Relaxed structures from a DFT study of CoCp(CO)2 adsorbed on hydroxylated hexagonal La2O3(0001), with 10.0 OH per nm²

They can include metastable forms and reference structures, such as a clean host or a free molecule. Learned potentials proposed many of the starting structures, and made any amorphous part.

A slab (C7CoH17La36O62), relaxed in r2SCAN+rVV10 with the first 45 atoms held:
123
Lattice="11.7859 0 0 -5.893 10.2069 0 0 0 33" pbc="T T F"
O 1.963 1.134 5
O 5.891 1.134 5
O 9.82 1.134 5
O -0.001 4.536 5
O 3.927 4.536 5
O 7.856 4.536 5
O -1.966 7.938 5
O 1.963 7.938 5
O 5.891 7.938 5
La -0.001 2.267 5.603
La 3.928 2.267 5.603
La 7.856 2.267 5.603
La -1.965 5.67 5.603
La 1.963 5.67 5.603
La 5.892 5.67 5.603
La -3.93 9.072 5.603
La -0.001 9.072 5.603
La 3.928 9.072 5.603
O 3.926 0 7.106
O 7.855 0 7.106
O 11.784 0 7.106
O 1.962 3.402 7.106
O 5.891 3.402 7.106
O 9.82 3.402 7.106
O -0.002 6.805 7.106
O 3.926 6.805 7.106
O 7.855 6.805 7.106
La 1.96 1.131 8.585
La 5.888 1.131 8.585
La 9.817 1.131 8.585
La -0.005 4.533 8.585
La 3.924 4.533 8.585
La 7.853 4.533 8.585
La -1.969 7.936 8.585
La 1.96 7.936 8.585
La 5.888 7.936 8.585
O -0.004 2.265 9.241
O 3.924 2.265 9.241
O 7.853 2.265 9.241
O -1.968 5.668 9.241
O 1.96 5.668 9.241
O 5.889 5.668 9.241
O -3.933 9.07 9.241
O -0.004 9.07 9.241
O 3.924 9.07 9.241
O 5.885 1.04 11.031
O 1.902 1.155 11.033
O 5.888 7.939 10.953
O 9.877 1.186 11.063
O 3.986 4.57 11.09
O 7.774 4.565 11.064
O -1.921 7.878 11.117
O 1.941 7.913 11.142
O -0.012 4.567 11.301
La 3.905 2.226 11.674
La 7.85 2.234 11.703
La 2.059 5.636 11.747
La 5.893 5.787 11.743
La -3.962 9.072 11.743
La -0.011 9.057 11.656
La 4.002 9.114 11.741
La 0.015 2.239 11.787
La -2.094 5.633 11.773
O 5.842 2.787 13.218
O 6.028 9.853 13.22
O 2.477 3.205 13.313
O -4.061 7.144 13.285
O 4.069 7.304 13.294
O 3.686 0.184 13.407
O 9.081 3.294 13.406
O 8.094 0.271 13.51
H 5.882 3.671 13.674
O 0.019 8.675 14.021
O 1.786 5.837 14.111
O -1.703 5.875 14.127
O 5.85 5.177 14.242
O -0.099 2.343 14.268
La 5.842 0.779 14.662
La 1.936 1.304 14.711
La 5.898 7.844 14.73
La 9.662 1.466 14.918
La 3.707 4.567 14.914
La 8.041 4.742 14.931
La 2.122 7.981 14.868
La -2.005 7.993 14.97
La 0.027 4.626 15.054
O 4.119 2.178 15.664
O 4.198 9.427 15.751
O 7.323 2.412 15.945
O -4.13 9.421 15.874
O -1.831 3.677 16.241
O 3.865 6.677 16.18
O 0.023 6.841 16.239
O 1.791 3.51 16.337
O -3.893 6.782 16.334
H 4.186 2.297 16.616
O -1.133 9.682 16.582
H -4.082 8.852 16.651
H 4.077 9.264 16.693
O 1.362 9.524 16.74
H 0.382 9.56 16.979
H 3.968 6.53 17.124
H -1.778 10.149 17.118
H 7.747 0.076 17.15
C 7.793 2.394 17.194
H 9.637 3.678 17.15
H 7.782 6.345 17.189
H 0.077 7.135 17.153
H 2.006 3.438 17.27
O 8.584 1.429 17.456
O 4.815 4.264 17.452
C 5.93 4.072 17.789
Co 7.431 3.741 18.435
H -2.219 5.676 18.725
H -1.689 3.049 19.073
C -2.836 4.963 19.253
C 9.24 3.584 19.453
C 7.708 5.222 19.895
H 7.186 6.167 19.91
C 8.201 3.001 20.242
H 8.145 1.967 20.54
C 7.257 4.015 20.515
H 6.337 3.898 21.065

A slab (C7CoH17La36O62), relaxed in r2SCAN+rVV10 with the first 45 atoms held:
123
Lattice="11.7859 0 0 -5.893 10.2069 0 0 0 33" pbc="T T F"
O 1.963 1.134 5
O 5.891 1.134 5
O 9.82 1.134 5
O -0.001 4.536 5
O 3.927 4.536 5
O 7.856 4.536 5
O -1.966 7.938 5
O 1.963 7.938 5
O 5.891 7.938 5
La -0.001 2.267 5.603
La 3.928 2.267 5.603
La 7.856 2.267 5.603
La -1.965 5.67 5.603
La 1.963 5.67 5.603
La 5.892 5.67 5.603
La -3.93 9.072 5.603
La -0.001 9.072 5.603
La 3.928 9.072 5.603
O 3.926 0 7.106
O 7.855 0 7.106
O 11.784 0 7.106
O 1.962 3.402 7.106
O 5.891 3.402 7.106
O 9.82 3.402 7.106
O -0.002 6.805 7.106
O 3.926 6.805 7.106
O 7.855 6.805 7.106
La 1.96 1.131 8.585
La 5.888 1.131 8.585
La 9.817 1.131 8.585
La -0.005 4.533 8.585
La 3.924 4.533 8.585
La 7.853 4.533 8.585
La -1.969 7.936 8.585
La 1.96 7.936 8.585
La 5.888 7.936 8.585
O -0.004 2.265 9.241
O 3.924 2.265 9.241
O 7.853 2.265 9.241
O -1.968 5.668 9.241
O 1.96 5.668 9.241
O 5.889 5.668 9.241
O -3.933 9.07 9.241
O -0.004 9.07 9.241
O 3.924 9.07 9.241
O 5.89 1.061 11.016
O 1.882 1.168 11.047
O 9.895 1.162 11.038
O 5.893 7.921 10.97
O 3.988 4.557 11.076
O 7.805 4.584 11.108
O 1.896 7.871 11.096
O 0.009 4.565 11.226
O -1.95 7.914 11.151
La 3.916 2.208 11.701
La 7.871 2.217 11.66
La -2.027 5.642 11.742
La 5.872 5.762 11.726
La 0.01 9.085 11.667
La 3.926 9.058 11.706
La -0.001 2.274 11.78
La 2.07 5.641 11.787
La -3.997 9.101 11.764
O 5.965 2.848 13.222
O 3.991 7.069 13.213
O 8.11 0.153 13.306
O 9.32 3.214 13.278
O 5.668 9.85 13.262
O 3.57 0.211 13.411
O 2.629 3.229 13.368
O -4.061 7.279 13.376
H 5.874 3.702 13.716
O -0.026 8.717 13.999
O -1.718 5.829 14.121
O 1.609 5.816 14.174
O 0.085 2.387 14.325
O 5.924 5.231 14.344
La 9.89 1.179 14.566
La 5.756 7.762 14.698
La 5.957 0.824 14.79
La 8.114 4.554 14.754
La -2.062 8.051 14.849
La 2.125 1.445 14.9
La 3.679 4.701 14.894
La 1.969 7.989 15.014
La -0.052 4.635 15.255
O 7.849 2.286 15.682
O 4.108 9.314 15.742
O 4.387 2.476 15.75
O -4.265 9.304 15.82
O 3.832 6.622 16.277
O 0.003 6.952 16.276
O 1.914 3.65 16.377
O -1.444 9.864 16.369
O 1.359 9.832 16.496
H 7.874 1.888 16.562
O -3.394 6.564 16.581
H 4.254 2.337 16.694
O -2.095 4.442 16.718
H 3.982 9.306 16.697
H -2.885 5.802 17.006
C -4.753 9.242 17.04
H 0.562 9.6 16.996
H -2.108 10.16 17.002
O -0.983 1.734 17.107
H 7.699 6.98 17.142
H 4.101 6.919 17.151
H -0.129 7.159 17.205
H 1.937 3.271 17.262
H 9.649 3.689 17.314
O 6.46 8.165 17.372
C 0.018 1.248 17.519
Co 1.32 0.489 18.223
H 4.136 1.265 18.67
H -2.489 8.9 18.921
C 3.211 0.91 19.1
C -3.051 9.751 19.277
C 2.193 1.696 19.704
H 2.159 2.775 19.741
C -4.262 9.695 20.037
C 1.23 0.816 20.291
H -4.792 8.798 20.313
H 0.334 1.121 20.807

A slab (C7CoH17La36O62), relaxed in r2SCAN+rVV10 with the first 45 atoms held:
123
Lattice="11.7859 0 0 -5.893 10.2069 0 0 0 33" pbc="T T F"
O 1.963 1.134 5
O 5.891 1.134 5
O 9.82 1.134 5
O -0.001 4.536 5
O 3.927 4.536 5
O 7.856 4.536 5
O -1.966 7.938 5
O 1.963 7.938 5
O 5.891 7.938 5
La -0.001 2.267 5.603
La 3.928 2.267 5.603
La 7.856 2.267 5.603
La -1.965 5.67 5.603
La 1.963 5.67 5.603
La 5.892 5.67 5.603
La -3.93 9.072 5.603
La -0.001 9.072 5.603
La 3.928 9.072 5.603
O 3.926 0 7.106
O 7.855 0 7.106
O 11.784 0 7.106
O 1.962 3.402 7.106
O 5.891 3.402 7.106
O 9.82 3.402 7.106
O -0.002 6.805 7.106
O 3.926 6.805 7.106
O 7.855 6.805 7.106
La 1.96 1.131 8.585
La 5.888 1.131 8.585
La 9.817 1.131 8.585
La -0.005 4.533 8.585
La 3.924 4.533 8.585
La 7.853 4.533 8.585
La -1.969 7.936 8.585
La 1.96 7.936 8.585
La 5.888 7.936 8.585
O -0.004 2.265 9.241
O 3.924 2.265 9.241
O 7.853 2.265 9.241
O -1.968 5.668 9.241
O 1.96 5.668 9.241
O 5.889 5.668 9.241
O -3.933 9.07 9.241
O -0.004 9.07 9.241
O 3.924 9.07 9.241
O 5.878 1.047 11.009
O 1.891 1.157 11.044
O 9.891 1.183 11.045
O 5.885 7.938 10.964
O 3.971 4.57 11.103
O 7.777 4.577 11.079
O -1.913 7.875 11.116
O 1.944 7.902 11.141
O 0.002 4.562 11.251
La 3.907 2.215 11.68
La 7.848 2.224 11.682
La 5.884 5.784 11.737
La -3.954 9.069 11.744
La -0.003 9.072 11.659
La 3.988 9.116 11.741
La -0.001 2.254 11.792
La -2.063 5.629 11.751
La 2.045 5.636 11.764
O 5.848 2.771 13.206
O 2.499 3.174 13.339
O 9.171 3.276 13.33
O -4.045 7.12 13.302
O 4.053 7.319 13.323
O 6.062 9.869 13.259
O 3.639 0.115 13.404
O 8.141 0.256 13.396
H 5.87 3.642 13.677
O 0.049 8.659 13.99
O -1.652 5.859 14.125
O 5.826 5.186 14.237
O 1.751 5.779 14.16
O -0.112 2.373 14.328
La 1.904 1.263 14.675
La 5.904 7.836 14.744
La 5.899 0.77 14.758
La 8.056 4.748 14.795
La 9.616 1.443 14.856
La 3.69 4.548 14.917
La -1.977 8.01 14.933
La 2.12 7.987 14.873
La -0.005 4.625 15.19
O 4.117 2.182 15.694
O 7.39 2.51 15.699
O 4.387 9.498 15.805
O -4.041 9.405 15.921
O 3.89 6.669 16.203
O 7.915 6.664 16.319
O 0.051 6.883 16.286
O 1.832 3.53 16.423
O -1.926 3.62 16.392
O 1.654 9.857 16.393
H 3.986 2.195 16.646
H 3.909 9.325 16.623
O -1.112 9.672 16.608
H 7.464 2.425 16.658
H -4.079 8.876 16.723
H 0.885 9.652 16.946
H -1.938 10.062 16.911
H -0.037 7.312 17.142
H 3.947 6.646 17.162
H 9.483 3.578 17.276
H -3.724 6.577 17.265
H 1.939 3.463 17.374
O 4.993 4.271 17.693
H 8.437 0.839 18.157
C 5.862 3.82 18.303
H 5.828 0.739 18.566
C 7.946 1.245 19.03
C 6.544 1.178 19.251
Co 7.121 3.164 19.257
C 7.993 4.639 19.284
O -3.226 5.642 19.318
C 8.508 1.926 20.14
H 9.551 2.176 20.267
C 6.252 1.76 20.536
H 5.272 1.853 20.977
C 7.46 2.22 21.085
H 7.581 2.733 22.026

A slab (H12La36O60), relaxed in r2SCAN+rVV10 with the first 45 atoms held:
108
Lattice="11.7859 0 0 -5.893 10.2069 0 0 0 29" pbc="T T F"
O 1.963 1.134 5
O 5.891 1.134 5
O 9.82 1.134 5
O -0.001 4.536 5
O 3.927 4.536 5
O 7.856 4.536 5
O -1.966 7.938 5
O 1.963 7.938 5
O 5.891 7.938 5
La -0.001 2.267 5.603
La 3.928 2.267 5.603
La 7.856 2.267 5.603
La -1.965 5.67 5.603
La 1.963 5.67 5.603
La 5.892 5.67 5.603
La -3.93 9.072 5.603
La -0.001 9.072 5.603
La 3.928 9.072 5.603
O 3.926 0 7.106
O 7.855 0 7.106
O 11.784 0 7.106
O 1.962 3.402 7.106
O 5.891 3.402 7.106
O 9.82 3.402 7.106
O -0.002 6.805 7.106
O 3.926 6.805 7.106
O 7.855 6.805 7.106
La 1.96 1.131 8.585
La 5.888 1.131 8.585
La 9.817 1.131 8.585
La -0.005 4.533 8.585
La 3.924 4.533 8.585
La 7.853 4.533 8.585
La -1.969 7.936 8.585
La 1.96 7.936 8.585
La 5.888 7.936 8.585
O -0.004 2.265 9.241
O 3.924 2.265 9.241
O 7.853 2.265 9.241
O -1.968 5.668 9.241
O 1.96 5.668 9.241
O 5.889 5.668 9.241
O -3.933 9.07 9.241
O -0.004 9.07 9.241
O 3.924 9.07 9.241
O 5.897 1.046 11.013
O 1.892 1.178 11.046
O 9.884 1.163 11.041
O 5.896 7.934 10.963
O 4.003 4.572 11.079
O 7.806 4.574 11.098
O -1.954 7.904 11.134
O 1.899 7.878 11.118
O -0.013 4.565 11.27
La 3.928 2.223 11.685
La 7.869 2.219 11.672
La 2.059 5.633 11.746
La 5.891 5.783 11.738
La -0.011 9.069 11.665
La 3.95 9.073 11.737
La -0.002 2.248 11.791
La -2.058 5.643 11.768
La -3.999 9.112 11.751
O 5.939 2.78 13.208
O 5.703 9.864 13.244
O 9.282 3.195 13.326
O 2.605 3.265 13.34
O 4.026 7.122 13.28
O -4.041 7.332 13.344
O 8.118 0.114 13.393
O 3.65 0.257 13.413
H 5.911 3.657 13.673
O -0.072 8.641 14.009
O 1.639 5.864 14.113
O 5.956 5.193 14.232
O -1.775 5.798 14.176
O 0.111 2.352 14.311
La 5.9 0.775 14.742
La 9.87 1.28 14.671
La 3.721 4.741 14.799
La 5.856 7.821 14.762
La 2.181 1.43 14.875
La 8.092 4.531 14.917
La -2.133 7.991 14.908
La 2.015 8.02 14.887
La -0.007 4.608 15.133
O 7.657 2.213 15.747
O 4.423 2.541 15.704
O 4.123 9.376 15.849
O -4.379 9.451 15.764
O 3.846 6.612 16.287
O 7.882 6.605 16.259
O -0.035 6.918 16.317
O -1.782 3.536 16.394
O 1.913 3.615 16.371
O -1.72 9.989 16.386
O 1.306 9.765 16.532
H 7.676 1.732 16.585
H 4.306 2.361 16.641
H -3.942 9.367 16.618
H 3.689 9.353 16.709
H 0.622 9.252 16.98
H 7.849 6.673 17.217
H 3.868 6.869 17.211
H 9.659 3.277 17.251
H 2.129 3.686 17.304
H -0.044 6.927 17.279
H -1.371 10.054 17.278
